Relaxed crystal structures

Sr2Ti6O13 (C2/m), relaxed in r2SCAN+U:
{"group": "C2/m", "cell": {"a": 14.824, "b": 3.894, "c": 9.112, "beta": 98.34}, "sites": [["Sr", "4i", 0.4514, 0, 0.2212], ["Ti", "4i", 0.1209, 0, 0.0982], ["Ti", "4i", 0.1644, 0, 0.4436], ["Ti", "4i", 0.2446, 0, 0.7746], ["O", "2a", 0, 0, 0], ["O", "4i", 0.0648, 0, 0.2995], ["O", "4i", 0.1249, 0, 0.6205], ["O", "4i", 0.1656, 0, 0.9152], ["O", "4i", 0.2362, 0, 0.2493], ["O", "4i", 0.3005, 0, 0.5692], ["O", "4i", 0.376, 0, 0.8863]]}

CaLaGaTiO6 (Pc), relaxed in r2SCAN+U:
{"group": "Pc", "cell": {"a": 5.45, "b": 5.483, "c": 9.448, "beta": 125.24}, "sites": [["Ca", "2a", 0, 0.2122, 0], ["La", "2a", 0.4875, 0.275, 0.5009], ["Ga", "2a", 0.7412, 0.2515, 0.2499], ["Ti", "2a", 0.2431, 0.2501, 0.7515], ["O", "2a", 0.0584, 0.0296, 0.2855], ["O", "2a", 0.4139, 0.4665, 0.21], ["O", "2a", 0.4855, 0.0308, 0.7157], ["O", "2a", 0.5666, 0.2623, 0.9988], ["O", "2a", 0.9275, 0.2334, 0.5018], ["O", "2a", 0.9972, 0.4622, 0.79]]}

Li4Ti2V3O10 (P-1), relaxed in r2SCAN+U:
{"group": "P-1", "cell": {"a": 6.565, "b": 7.7, "c": 7.875, "alpha": 95.73, "beta": 114.32, "gamma": 91.04}, "sites": [["Li", "2i", 0.0958, 0.7037, 0.7758], ["Li", "2i", 0.1851, 0.4076, 0.592], ["Li", "2i", 0.2493, 0.7594, 0.484], ["Li", "2i", 0.3229, 0.0855, 0.4025], ["Ti", "2i", 0.1675, 0.0579, 0.6879], ["Ti", "2i", 0.3485, 0.4603, 0.3082], ["V", "1a", 0, 0, 0], ["V", "1e", 0.5, 0.5, 0], ["V", "2i", 0.0333, 0.3486, 0.9025], ["V", "2i", 0.4568, 0.1449, 0.0955], ["O", "2i", 0.0276, 0.1597, 0.4621], ["O", "2i", 0.0873, 0.5225, 0.3372], ["O", "2i", 0.0925, 0.8858, 0.2375], ["O", "2i", 0.1838, 0.2253, 0.1477], ["O", "2i", 0.2339, 0.5634, 0.0605], ["O", "2i", 0.2612, 0.9325, 0.9262], ["O", "2i", 0.3089, 0.278, 0.8531], ["O", "2i", 0.3973, 0.6175, 0.7652], ["O", "2i", 0.4099, 0.9688, 0.6567], ["O", "2i", 0.4695, 0.3449, 0.5316]]}

Li4Ti2V3O10 (P-1), relaxed in r2SCAN+U:
{"group": "P-1", "cell": {"a": 5.098, "b": 7.84, "c": 5.15, "alpha": 109.37, "beta": 79.9, "gamma": 109.66}, "sites": [["Li", "2i", 0.6918, 0.8965, 0.4942], ["Li", "2i", 0.9226, 0.3122, 0.5105], ["Ti", "2i", 0.3926, 0.7879, -0.0265], ["V", "1a", 0, 0, 0], ["V", "2i", 0.2194, 0.4045, -0.0012], ["O", "2i", 0.2557, 0.2348, 0.2258], ["O", "2i", 0.4414, 0.6634, 0.2245], ["O", "2i", 0.6383, 0.0445, 0.2254], ["O", "2i", 0.8585, 0.4372, 0.2264], ["O", "2i", 0.0523, 0.8463, 0.2196]]}
